Relaxed structures from a DFT study of interstitial H in amorphous In-Ga oxide (In:Ga = 1:1)

They can include metastable forms and reference structures, such as a clean host or a free molecule. Learned potentials proposed many of the starting structures, and made any amorphous part.

A periodic cell (Ga36HIn36O108, charge +1), relaxed in r2SCAN:
181
Lattice="13.2311 0 0 0 13.2311 0 0 0 13.2311" pbc="T T T"
O 5.072 1.347 0.02
O 8.209 9.635 0.007
In 3.058 0.701 0.062
Ga 0.867 3.401 0.079
O 3.169 11.745 0.081
O 6.763 3.849 0.184
O 6.858 6.698 0.218
In 11.242 1.086 0.299
O 9.126 5.081 0.321
In 4.831 10.581 0.459
In 10.983 4.327 0.843
O 4.306 8.527 0.81
O 12.564 5.554 0.909
O 12.758 2.555 1.041
O 1.876 4.572 1.033
O 9.295 11.806 1.093
Ga 0.234 9.133 1.188
O 4.698 5.588 1.311
O 1.82 7.566 1.283
Ga 7.657 5.151 1.403
O 6.289 11.632 1.452
O 11.836 10.095 1.62
O 12.214 13.044 1.553
In 5.991 2.501 1.653
O 1.949 0.74 1.839
O 9.742 1.347 1.911
In 5.631 7.385 1.983
In 7.895 10.371 1.986
Ga 3.398 4.569 2.067
O 1.542 9.962 2.22
O 4.057 2.887 2.337
Ga 2.991 8.799 2.274
In 0.756 6.006 2.382
O 4.194 0.034 2.531
In 2.433 11.869 2.596
Ga 9.378 12.878 2.581
O 12.905 7.95 2.741
O 4.017 10.397 2.668
Ga 12.079 11.555 2.746
In 0.093 1.151 2.776
O 7.219 3.86 2.785
O 10.386 4.101 2.844
O 7.249 6.362 2.8
Ga 11.072 8.721 2.769
O 9.338 9.298 2.927
Ga 5.942 12.708 2.927
Ga 3.181 1.499 3.207
O 6.639 8.976 3.183
O 6.484 1.284 3.35
O 10.347 6.984 3.316
Ga 10.291 2.37 3.372
O 2.496 5.289 3.489
O 0.436 12.19 3.531
O 7.874 12.165 3.491
O 4.035 7.828 3.589
O 10.65 12.277 3.782
O 1.613 2.158 4.011
O 12.847 5.346 4.019
Ga 11.018 5.444 4
In 8.472 7.733 4.022
O 11.861 1.784 4.163
Ga 6.706 5.022 4.178
O 11.832 9.875 4.187
H 5.125 1.5 4.435
In 5.104 9.778 4.375
Ga 0.054 8.625 4.454
O 5.493 11.934 4.642
O 9.242 1.603 4.69
Ga 3.414 6.374 4.672
O 4.93 5.152 4.76
O 2.618 12.383 4.765
O 4.274 1.489 4.939
Ga 7.446 1.872 4.905
O 1.537 7.215 4.915
O 1.195 9.818 5.227
O 7.78 6.124 5.254
Ga 1.007 11.639 5.358
In 10.922 0.327 5.491
O 6.908 3.532 5.594
Ga 0.189 6.028 5.648
In 7.483 11.967 5.586
Ga 4.147 12.875 5.574
Ga 1.476 2.789 5.692
O 10.611 4.815 5.677
O 12.297 7.657 5.764
O 9.3 8.733 5.771
In 10.782 10.255 5.888
O 12.599 12.311 6.037
O 3.961 9.72 6.116
O 6.949 0.659 6.205
O 6.789 10.083 6.207
O 0.222 4.028 6.321
In 4.864 3.849 6.427
O 9.497 11.952 6.444
In 8.671 4.776 6.505
O 3.554 6.792 6.543
In 2.284 8.53 6.492
O 2.801 3.585 6.727
O 1.476 1.363 6.947
In 11.513 3.358 6.963
Ga 8.056 8.911 7.055
O 11.765 1.293 7.219
O 9.461 3.004 7.3
Ga 0.098 0.188 7.395
O 1.479 11.627 7.366
O 4.442 12.832 7.363
O 0.495 6.447 7.453
Ga 12.567 7.982 7.615
O 11.91 9.878 7.612
In 5.242 9.394 7.656
O 6.698 7.933 7.795
O 4.685 2.469 8.089
O 1.036 8.941 8.14
In 6.075 0.795 8.179
Ga 2.816 2.077 8.178
O 5.412 5.197 8.281
O 8.711 5.8 8.264
Ga 3.884 6.361 8.322
Ga 9.001 11.729 8.307
In 0.895 4.644 8.355
O 8.83 9.842 8.433
Ga 0.171 10.758 8.564
O 7.291 12.279 8.566
In 3.085 12.001 8.736
O 12.069 4.274 8.834
O 7.101 2.561 8.915
O 11.326 7.596 8.921
Ga 8.927 2.623 8.976
O 3.881 8.133 8.953
O 13.066 12.59 9.036
O 2.641 5.401 9.221
O 4.845 10.592 9.315
O 10.452 11.644 9.346
O 2.617 0.668 9.431
In 7.149 6.624 9.365
O 1.688 2.96 9.464
Ga 5.812 3.77 9.475
O 9.496 0.991 9.626
In 10.608 9.487 9.563
In 10.243 5.983 9.661
In 11.421 0.094 10.044
In 1.704 8.706 10.11
O 1.981 10.894 10.134
O 9.622 3.817 10.195
O 12.794 9.725 10.182
O 5.527 0.346 10.307
In 6.361 11.681 10.432
O 8.849 7.46 10.497
Ga 4.761 9.069 10.63
Ga 1.33 1.328 10.679
O 6.907 4.894 10.709
O 12.687 1.625 10.756
In 11.802 3.542 10.841
O 6.015 7.707 10.824
O 4.809 3.2 10.935
In 2.662 4.168 10.981
Ga 8.788 0.482 11.282
O 1.305 7.101 11.319
O 11.21 5.522 11.427
O 8.123 12.02 11.479
Ga 5.74 1.67 11.57
O 3.201 9.02 11.585
O 0.46 4.342 11.731
O 10.543 10.104 11.679
O 7.633 1.811 11.788
O 3.731 5.691 11.848
O 5.704 10.263 11.808
O 1.538 13.201 11.931
In 8.511 3.769 11.991
Ga 12.316 9.78 12.001
Ga 1.865 11.398 11.957
O 10.443 13.177 11.994
In 7.713 8.055 12.104
O 2.159 2.428 12.242
In 12.863 6.385 12.241
In 5.608 5.302 12.418
O 10.555 2.877 12.589
Ga 9.29 11.077 12.626
In 2.895 7.311 12.76
O 0.572 10.456 12.829
O 12.455 8.26 13.045

A periodic cell (Ga36HIn36O108, charge +1), relaxed in HSE06:
181
Lattice="13.2311 0 0 0 13.2311 0 0 0 13.2311" pbc="T T T"
O 5.061 1.352 0.02
In 3.055 0.706 0.059
Ga 0.87 3.406 0.077
O 3.175 11.756 0.067
O 6.748 3.832 0.183
O 6.826 6.676 0.221
In 11.252 1.11 0.3
O 9.1 5.067 0.329
In 4.816 10.583 0.456
In 10.969 4.362 0.843
O 4.308 8.526 0.81
O 12.556 5.569 0.904
O 12.777 2.542 1.031
O 1.853 4.552 1.078
O 9.281 11.775 1.08
Ga 0.219 9.143 1.193
O 4.709 5.559 1.342
O 1.826 7.549 1.277
Ga 7.623 5.147 1.402
O 6.278 11.597 1.468
O 12.222 13.059 1.539
O 11.838 10.095 1.647
In 5.974 2.499 1.662
O 1.964 0.728 1.84
O 9.739 1.328 1.897
In 5.607 7.369 1.995
In 7.886 10.348 1.98
Ga 3.388 4.564 2.086
O 1.555 9.965 2.176
O 4.051 2.881 2.348
Ga 2.984 8.79 2.259
In 0.75 6.008 2.384
O 4.196 0.017 2.541
In 2.435 11.861 2.602
Ga 9.376 12.858 2.555
O 12.911 7.961 2.75
O 4.003 10.388 2.664
Ga 12.09 11.578 2.724
In 0.109 1.157 2.753
O 7.193 3.861 2.778
O 10.41 4.087 2.838
O 7.23 6.359 2.801
Ga 11.068 8.723 2.79
O 9.317 9.25 2.89
Ga 5.942 12.698 2.925
Ga 3.188 1.485 3.211
O 6.624 8.964 3.188
O 6.491 1.273 3.341
O 10.355 6.977 3.337
Ga 10.291 2.353 3.351
O 2.494 5.305 3.499
O 0.447 12.18 3.518
O 7.88 12.153 3.48
O 4.019 7.824 3.58
O 10.656 12.276 3.752
O 1.62 2.133 4.02
Ga 11.024 5.431 4.004
O 12.85 5.364 4.027
In 8.47 7.706 4.01
O 11.862 1.756 4.115
Ga 6.699 5.007 4.184
O 11.803 9.85 4.217
H 5.132 1.472 4.43
In 5.091 9.773 4.352
Ga 0.037 8.616 4.475
O 5.502 11.915 4.637
O 9.248 1.607 4.683
Ga 3.411 6.378 4.683
O 4.933 5.163 4.786
O 2.629 12.358 4.768
O 4.284 1.454 4.926
Ga 7.45 1.863 4.906
O 1.524 7.219 4.943
O 7.797 6.095 5.237
O 1.19 9.814 5.217
In 10.943 0.311 5.448
Ga 1.016 11.633 5.356
O 6.9 3.519 5.592
In 7.493 11.959 5.564
Ga 4.159 12.858 5.571
Ga 1.484 2.783 5.694
O 10.62 4.808 5.681
Ga 0.185 6.028 5.664
O 12.294 7.657 5.791
O 9.262 8.719 5.759
In 10.753 10.199 5.907
O 12.639 12.342 6.026
O 3.985 9.677 6.099
O 6.963 0.638 6.199
O 6.799 10.111 6.249
O 0.235 4.021 6.323
In 4.876 3.862 6.443
O 9.504 11.926 6.422
In 8.691 4.799 6.518
In 2.282 8.546 6.487
O 3.525 6.789 6.55
O 2.824 3.56 6.72
O 1.474 1.368 6.957
In 11.514 3.367 6.973
Ga 8.049 8.923 7.067
O 11.75 1.309 7.158
O 9.466 3.047 7.327
Ga 0.075 0.228 7.382
O 1.507 11.578 7.374
O 4.446 12.829 7.363
O 0.449 6.416 7.475
Ga 12.567 7.967 7.64
O 11.919 9.885 7.606
In 5.242 9.395 7.655
O 6.702 7.948 7.817
O 4.7 2.462 8.082
O 1.036 8.915 8.14
In 6.085 0.793 8.175
Ga 2.831 2.077 8.174
O 5.387 5.191 8.285
O 8.702 5.816 8.276
Ga 3.865 6.367 8.324
Ga 9.005 11.733 8.285
In 0.893 4.629 8.362
O 8.876 9.847 8.415
Ga 0.181 10.771 8.539
O 7.315 12.304 8.595
In 3.083 12.011 8.734
O 12.095 4.223 8.838
O 7.103 2.561 8.921
O 11.302 7.626 8.938
O 3.883 8.14 8.942
Ga 8.927 2.651 8.995
O 13.054 12.604 9.002
O 2.625 5.41 9.231
O 4.869 10.593 9.306
O 10.45 11.685 9.334
O 2.617 0.67 9.421
In 7.13 6.625 9.376
O 1.719 2.967 9.465
Ga 5.811 3.765 9.477
In 10.653 9.548 9.541
O 9.524 1.033 9.646
In 10.207 6.027 9.694
In 11.433 0.114 10.048
In 1.718 8.726 10.103
O 2.008 10.902 10.145
O 9.611 3.847 10.221
O 12.807 9.761 10.169
O 5.542 0.356 10.309
In 6.366 11.701 10.439
O 8.799 7.409 10.538
Ga 4.77 9.097 10.626
Ga 1.341 1.347 10.674
O 12.7 1.646 10.73
O 6.875 4.901 10.714
In 11.806 3.56 10.844
O 6.01 7.734 10.822
O 4.811 3.197 10.935
In 2.66 4.173 10.982
Ga 8.807 0.488 11.281
O 1.294 7.144 11.323
O 11.241 5.545 11.401
O 8.137 12.028 11.479
Ga 5.746 1.674 11.576
O 3.211 9.011 11.572
O 0.468 4.356 11.739
O 10.55 10.117 11.663
O 7.642 1.812 11.79
O 5.681 10.306 11.806
O 3.705 5.666 11.907
O 1.556 13.222 11.922
In 8.504 3.765 12.002
Ga 12.323 9.792 11.99
Ga 1.86 11.419 11.957
O 10.469 13.224 11.987
In 7.682 8.024 12.122
O 2.163 2.44 12.243
In 12.873 6.398 12.244
In 5.587 5.272 12.43
O 10.578 2.912 12.601
Ga 9.265 11.042 12.617
In 2.886 7.328 12.747
O 0.557 10.488 12.819
O 12.469 8.278 13.036
O 8.185 9.612 13.226

A periodic cell (Ga36HIn36O108, charge +1), relaxed in r2SCAN:
181
Lattice="13.2311 0 0 0 13.2311 0 0 0 13.2311" pbc="T T T"
O 8.284 9.627 0.012
In 3.062 0.706 0.097
Ga 0.946 3.482 0.056
O 6.709 3.896 0.167
O 6.9 6.734 0.239
O 9.138 4.989 0.35
In 4.849 10.567 0.406
In 11.008 4.24 0.842
O 4.31 8.542 0.813
O 12.556 5.526 0.908
O 12.891 2.547 0.996
O 1.911 4.688 0.992
O 9.288 11.81 1.078
Ga 0.25 9.168 1.19
O 4.691 5.65 1.303
O 1.809 7.615 1.289
Ga 7.64 5.159 1.388
O 6.294 11.614 1.42
In 5.926 2.529 1.601
O 11.849 10.138 1.626
O 12.039 13.188 1.591
O 1.962 0.7 1.87
In 5.634 7.406 2.001
In 7.891 10.347 1.97
O 9.498 1.407 2.083
H 8.567 1.695 2.138
Ga 3.405 4.628 2.07
O 1.559 10.015 2.207
O 4.014 2.92 2.301
Ga 2.996 8.831 2.277
In 0.739 6.045 2.379
O 4.236 0.09 2.52
Ga 9.408 12.796 2.586
O 12.897 7.982 2.742
O 4.03 10.424 2.655
Ga 12.094 11.596 2.734
In 2.466 11.904 2.652
In 0.103 1.171 2.787
O 7.21 3.85 2.753
O 10.429 4.064 2.846
O 7.24 6.351 2.808
Ga 11.071 8.742 2.771
O 9.335 9.292 2.935
Ga 5.971 12.725 2.88
O 6.758 1.227 3.08
O 6.636 8.977 3.19
Ga 3.254 1.536 3.295
O 10.342 6.985 3.321
O 2.469 5.322 3.483
O 7.905 12.081 3.491
O 0.431 12.232 3.519
Ga 10.31 2.42 3.561
O 4.023 7.849 3.603
O 10.682 12.3 3.788
O 1.598 2.185 3.993
Ga 11.004 5.446 3.999
O 12.832 5.368 4.02
In 8.458 7.709 4.018
O 11.872 1.756 4.231
Ga 6.681 4.992 4.169
O 11.819 9.882 4.2
In 5.102 9.815 4.376
Ga 0.045 8.64 4.468
O 5.497 11.973 4.606
O 4.878 5.07 4.688
Ga 3.424 6.367 4.679
O 9.228 1.611 4.8
Ga 7.375 1.806 4.807
O 2.646 12.408 4.781
O 1.511 7.232 4.926
O 4.229 1.581 4.974
O 1.203 9.843 5.204
O 7.742 6.093 5.259
Ga 1.031 11.662 5.366
O 6.87 3.463 5.513
Ga 4.198 13.014 5.54
In 10.9 0.279 5.551
O 10.55 4.718 5.624
Ga 0.171 6.039 5.648
In 7.471 11.938 5.567
Ga 1.421 2.76 5.691
O 12.278 7.679 5.782
O 9.273 8.674 5.78
In 10.766 10.163 5.916
In 4.712 3.402 6.027
O 12.627 12.333 6.038
O 3.951 9.749 6.115
O 6.913 0.629 6.156
O 6.777 10.062 6.193
O 0.161 3.998 6.301
O 9.497 11.908 6.417
In 8.622 4.738 6.507
O 3.565 6.821 6.528
In 2.288 8.548 6.472
O 2.726 3.594 6.726
O 1.456 1.352 6.969
In 11.482 3.321 6.982
Ga 8.03 8.877 7.062
O 11.723 1.241 7.32
O 9.44 3.004 7.338
O 4.454 12.833 7.346
Ga 0.106 0.167 7.416
O 1.483 11.622 7.38
O 0.454 6.412 7.455
Ga 12.575 7.971 7.639
O 11.931 9.88 7.627
In 5.22 9.408 7.652
O 6.67 7.964 7.851
O 4.67 2.468 8.012
O 1.047 8.919 8.133
In 6.079 0.783 8.164
Ga 2.809 2.057 8.192
O 8.695 5.804 8.249
In 0.91 4.598 8.314
Ga 3.9 6.334 8.294
Ga 8.985 11.697 8.272
O 8.852 9.82 8.405
O 5.464 5.326 8.455
O 7.286 12.256 8.542
Ga 0.213 10.752 8.603
In 3.115 11.996 8.72
O 12.113 4.176 8.837
O 7.079 2.543 8.923
O 11.31 7.597 8.928
Ga 8.9 2.648 9.013
O 3.855 8.126 8.96
O 13.094 12.604 9.077
O 2.632 5.382 9.189
O 4.85 10.581 9.338
O 10.448 11.655 9.289
Ga 5.772 3.765 9.412
In 7.09 6.569 9.364
O 2.632 0.647 9.466
O 1.666 2.92 9.481
In 10.633 9.508 9.545
O 9.478 1.024 9.67
In 10.17 6.033 9.694
In 11.387 0.13 9.927
In 1.763 8.672 10.087
O 1.975 10.892 10.108
O 9.623 3.838 10.217
O 12.818 9.708 10.174
O 5.552 0.32 10.294
In 6.393 11.661 10.433
O 8.769 7.474 10.488
Ga 4.766 9.017 10.621
Ga 1.35 1.321 10.717
O 6.938 4.833 10.739
In 11.801 3.582 10.84
O 4.775 3.154 10.851
In 2.703 4.157 10.941
O 5.936 7.584 10.888
O 12.662 1.579 10.96
Ga 8.829 0.491 11.347
O 1.307 7.122 11.341
O 11.212 5.559 11.409
Ga 5.737 1.67 11.535
O 8.149 12.027 11.489
O 3.219 9.024 11.598
O 0.472 4.362 11.705
O 10.572 10.105 11.651
O 7.636 1.799 11.833
O 5.822 10.153 11.783
O 3.721 5.674 11.86
Ga 1.867 11.414 11.926
O 10.508 13.12 11.949
In 8.475 3.771 11.991
Ga 12.343 9.772 11.986
O 1.436 13.211 12.006
In 7.643 8.129 12.081
O 2.19 2.433 12.24
In 12.861 6.399 12.252
In 5.639 5.41 12.367
O 10.632 2.813 12.582
Ga 9.336 11.08 12.615
In 2.897 7.298 12.78
O 0.576 10.486 12.826
In 11.791 1.053 13.097
O 12.463 8.276 13.064
O 5.058 1.36 13.211
O 3.259 11.776 13.158

A periodic cell (Ga36HIn36O108, charge +1), relaxed in HSE06:
181
Lattice="13.2311 0 0 0 13.2311 0 0 0 13.2311" pbc="T T T"
In 3.063 0.711 0.091
Ga 0.961 3.489 0.05
O 6.702 3.856 0.18
O 6.862 6.69 0.241
O 9.11 4.986 0.351
In 4.828 10.581 0.427
In 10.992 4.293 0.835
O 4.316 8.541 0.819
O 12.558 5.54 0.894
O 12.932 2.534 0.983
O 1.9 4.668 1.034
O 9.277 11.758 1.066
Ga 0.241 9.173 1.192
O 4.707 5.61 1.338
O 1.817 7.6 1.28
Ga 7.611 5.142 1.395
O 6.285 11.588 1.448
O 12.07 13.2 1.549
In 5.915 2.512 1.623
O 11.854 10.131 1.648
O 1.988 0.697 1.869
In 5.611 7.386 2.016
In 7.872 10.314 1.966
O 9.433 1.365 2.085
Ga 3.398 4.618 2.097
H 8.496 1.61 2.204
O 1.573 10.012 2.169
O 4.019 2.914 2.328
Ga 2.992 8.82 2.27
In 0.74 6.046 2.379
O 4.246 0.081 2.54
In 2.471 11.897 2.638
Ga 9.394 12.753 2.565
O 12.905 7.986 2.747
O 4.018 10.414 2.666
Ga 12.11 11.63 2.679
In 0.126 1.177 2.755
O 7.188 3.846 2.757
O 10.447 4.045 2.834
O 7.224 6.342 2.811
Ga 11.07 8.738 2.788
O 9.313 9.223 2.87
Ga 5.973 12.714 2.893
O 6.774 1.214 3.083
O 6.619 8.961 3.196
Ga 3.258 1.521 3.302
O 10.353 6.965 3.337
Ga 10.301 2.385 3.511
O 2.467 5.336 3.497
O 7.91 12.051 3.493
O 0.443 12.223 3.489
O 4.011 7.838 3.598
O 10.695 12.292 3.743
O 1.603 2.162 4
Ga 11.013 5.423 4.001
O 12.838 5.38 4.021
In 8.462 7.676 4.002
O 11.867 1.723 4.155
Ga 6.674 4.973 4.182
O 11.781 9.841 4.229
In 5.096 9.812 4.366
Ga 0.025 8.629 4.485
O 5.502 11.962 4.613
O 4.878 5.066 4.715
Ga 3.424 6.367 4.694
O 9.243 1.615 4.794
Ga 7.393 1.798 4.821
O 2.651 12.391 4.773
O 4.229 1.563 4.979
O 1.499 7.231 4.954
O 7.759 6.062 5.245
O 1.194 9.837 5.192
Ga 1.037 11.654 5.35
In 10.924 0.261 5.494
O 6.859 3.444 5.511
Ga 4.197 12.999 5.541
O 10.568 4.726 5.637
In 7.477 11.931 5.56
Ga 1.425 2.748 5.693
Ga 0.164 6.036 5.659
O 12.275 7.671 5.807
O 9.23 8.666 5.758
In 10.737 10.114 5.934
In 4.714 3.377 6.015
O 12.659 12.349 6.014
O 3.969 9.709 6.102
O 6.932 0.613 6.159
O 6.774 10.087 6.223
O 0.17 3.988 6.298
O 9.506 11.89 6.396
In 8.65 4.771 6.524
O 3.545 6.821 6.539
In 2.282 8.559 6.465
O 2.739 3.567 6.722
O 1.456 1.351 6.975
In 11.484 3.324 6.98
Ga 8.016 8.892 7.061
O 11.717 1.255 7.228
O 4.45 12.847 7.35
Ga 0.083 0.195 7.391
O 9.446 3.049 7.36
O 1.498 11.586 7.383
O 0.408 6.377 7.474
O 11.933 9.882 7.618
Ga 12.574 7.955 7.659
In 5.213 9.403 7.657
O 6.67 7.977 7.856
O 4.686 2.475 8.008
O 1.042 8.897 8.13
In 6.086 0.794 8.162
Ga 2.823 2.058 8.184
In 0.914 4.579 8.31
O 8.68 5.814 8.272
Ga 3.886 6.351 8.305
Ga 8.991 11.704 8.252
O 8.892 9.826 8.372
O 5.451 5.354 8.505
Ga 0.209 10.759 8.575
O 7.311 12.289 8.567
In 3.104 12.008 8.715
O 12.146 4.106 8.838
O 7.087 2.557 8.933
O 11.287 7.621 8.938
Ga 8.908 2.671 9.028
O 3.841 8.143 8.958
O 13.072 12.616 9.034
O 2.618 5.391 9.19
O 4.867 10.598 9.317
O 10.439 11.679 9.289
Ga 5.781 3.777 9.421
In 7.07 6.589 9.379
O 2.634 0.653 9.452
O 1.699 2.928 9.481
In 10.661 9.551 9.529
O 9.518 1.061 9.684
In 10.149 6.062 9.713
In 11.401 0.126 9.955
In 1.79 8.695 10.07
O 1.996 10.903 10.122
O 9.621 3.863 10.239
O 12.814 9.748 10.16
O 5.565 0.354 10.291
In 6.392 11.705 10.435
O 8.748 7.431 10.521
Ga 4.778 9.088 10.634
Ga 1.374 1.345 10.714
In 11.813 3.599 10.843
O 6.922 4.856 10.772
O 4.79 3.177 10.867
In 2.703 4.177 10.935
O 5.962 7.681 10.873
O 12.684 1.589 10.958
Ga 8.85 0.501 11.342
O 1.306 7.166 11.334
O 11.251 5.583 11.377
Ga 5.748 1.686 11.545
O 8.16 12.043 11.485
O 3.223 9.036 11.593
O 10.563 10.103 11.645
O 0.491 4.379 11.708
O 7.651 1.807 11.825
O 5.744 10.275 11.792
O 3.707 5.676 11.898
Ga 1.867 11.424 11.938
O 10.533 13.166 11.946
In 8.459 3.782 11.988
Ga 12.341 9.784 11.974
O 1.485 13.229 11.988
In 7.652 8.051 12.112
O 2.206 2.451 12.234
In 12.88 6.414 12.245
In 5.604 5.341 12.407
O 10.673 2.857 12.594
Ga 9.289 11.035 12.604
In 2.892 7.332 12.762
O 0.55 10.521 12.818
O 12.479 8.29 13.05
In 11.813 1.09 13.081
O 5.052 1.363 13.214
O 8.214 9.608 13.219
O 3.227 11.777 13.212

A periodic cell (Ga36HIn36O108, charge +1), relaxed in r2SCAN:
181
Lattice="13.2311 0 0 0 13.2311 0 0 0 13.2311" pbc="T T T"
In 3.027 0.721 0.007
Ga 0.87 3.444 0.045
O 8.31 9.665 0.028
O 6.724 3.887 0.166
In 11.272 1.103 0.257
O 6.885 6.749 0.253
In 4.69 10.431 0.296
O 9.123 5.024 0.354
H 6.711 12.148 0.618
O 4.283 8.467 0.828
In 10.989 4.283 0.85
O 12.563 5.545 0.917
O 12.775 2.588 1.015
O 1.896 4.579 1.024
O 9.131 11.937 1.067
Ga 0.242 9.174 1.209
O 6.234 11.571 1.241
O 4.648 5.662 1.263
O 1.803 7.581 1.306
Ga 7.642 5.093 1.424
O 12.352 13.063 1.41
In 6.083 2.396 1.542
O 11.826 10.127 1.636
O 2.05 0.704 1.849
O 9.864 1.474 1.853
Ga 3.438 4.556 2.047
In 5.649 7.369 2.005
In 7.992 10.329 1.998
O 1.595 9.996 2.201
O 7.162 0.806 2.286
O 4.159 2.888 2.279
Ga 3.002 8.79 2.306
In 0.768 6.006 2.387
Ga 8.994 13.152 2.49
O 4.305 0.07 2.564
O 4.085 10.423 2.603
Ga 11.98 11.682 2.645
In 2.466 11.898 2.616
In 0.167 1.165 2.714
O 7.162 3.808 2.79
O 7.255 6.314 2.811
O 12.91 7.988 2.761
Ga 11.098 8.742 2.804
O 10.406 4.109 2.868
Ga 6.011 12.718 2.892
O 9.371 9.279 2.992
O 6.645 8.993 3.125
Ga 3.324 1.548 3.261
Ga 10.371 2.37 3.375
O 10.357 6.988 3.356
O 2.521 5.295 3.467
O 7.789 11.933 3.493
O 0.379 12.211 3.51
O 4.051 7.835 3.619
O 10.5 12.425 3.554
O 1.662 2.195 3.943
Ga 11.019 5.444 4.008
O 12.842 5.365 4.028
In 8.456 7.707 4.004
O 11.951 1.784 4.143
Ga 6.699 4.959 4.189
O 11.794 9.898 4.235
In 5.136 9.827 4.363
Ga 0.029 8.653 4.481
O 9.312 1.549 4.689
O 4.904 5.022 4.72
Ga 3.444 6.336 4.689
O 5.505 12.017 4.655
O 2.625 12.385 4.744
O 1.53 7.207 4.928
O 4.272 1.559 4.964
O 1.219 9.828 5.185
In 10.981 0.213 5.337
O 7.649 6.204 5.265
Ga 1 11.647 5.321
Ga 4.147 13.004 5.528
Ga 1.422 2.757 5.639
In 7.475 11.976 5.579
O 6.993 3.597 5.72
O 10.545 4.782 5.684
Ga 0.186 6.04 5.652
O 12.287 7.682 5.798
O 9.262 8.602 5.812
Ga 8.082 2.113 5.897
In 10.73 10.105 5.948
In 4.758 3.35 6.024
O 12.607 12.284 6.032
O 3.955 9.739 6.082
O 6.775 10.067 6.18
O 0.174 4.003 6.273
O 7.115 0.668 6.383
O 9.495 11.887 6.395
In 8.647 5.002 6.54
O 3.581 6.821 6.531
In 2.288 8.542 6.468
O 2.744 3.55 6.689
O 1.4 1.349 6.923
In 11.476 3.302 6.903
O 11.656 1.252 7.146
Ga 8.012 8.882 7.07
O 9.259 2.946 7.211
O 4.451 12.795 7.325
Ga 0.022 0.197 7.379
O 1.481 11.583 7.352
O 0.439 6.403 7.466
In 5.205 9.426 7.634
O 11.916 9.87 7.649
Ga 12.575 7.963 7.662
O 6.66 8.001 7.906
O 4.667 2.445 8
Ga 2.784 2.072 8.133
O 1.042 8.905 8.139
In 6.014 0.734 8.236
In 0.869 4.584 8.307
O 8.695 5.875 8.322
Ga 3.881 6.325 8.298
Ga 8.995 11.706 8.253
O 8.893 9.825 8.373
O 5.459 5.342 8.476
Ga 0.202 10.753 8.569
O 7.28 12.206 8.579
In 3.074 11.996 8.696
O 12.047 4.156 8.769
O 7.055 2.536 8.905
Ga 8.868 2.645 9.01
O 11.315 7.608 8.966
O 3.841 8.121 8.968
O 13.036 12.59 9.015
O 2.601 5.383 9.174
O 4.813 10.565 9.338
O 2.604 0.659 9.393
O 1.666 2.937 9.438
Ga 5.765 3.775 9.414
In 7.055 6.59 9.416
O 10.4 11.674 9.355
O 9.477 1.023 9.63
In 10.637 9.533 9.566
In 10.159 6.085 9.764
In 11.397 0.096 10.048
In 1.73 8.69 10.114
O 1.963 10.88 10.102
O 9.603 3.859 10.153
O 12.806 9.726 10.193
O 5.505 0.273 10.297
In 6.365 11.609 10.415
O 8.74 7.512 10.535
Ga 1.303 1.333 10.64
Ga 4.732 8.968 10.587
O 12.658 1.623 10.74
O 6.927 4.827 10.747
O 4.743 3.142 10.819
In 11.787 3.558 10.804
In 2.672 4.155 10.931
O 5.899 7.554 10.928
Ga 8.748 0.498 11.276
O 1.304 7.121 11.347
O 11.206 5.536 11.429
Ga 5.694 1.665 11.497
O 3.225 9.024 11.636
O 8.039 12.062 11.554
O 0.445 4.368 11.696
O 10.568 10.171 11.677
O 7.589 1.829 11.755
O 3.718 5.658 11.835
O 5.827 10.09 11.772
Ga 1.825 11.419 11.911
O 1.483 13.213 11.9
In 8.483 3.781 11.987
Ga 12.325 9.781 12.012
O 10.394 13.155 11.995
In 7.6 8.169 12.12
O 2.129 2.437 12.204
In 12.856 6.398 12.26
In 5.632 5.408 12.395
O 10.566 2.883 12.529
Ga 9.327 11.161 12.625
In 2.887 7.254 12.793
O 0.578 10.467 12.834
O 12.453 8.276 13.074
O 5.031 1.296 13.153
O 3.202 11.766 13.177
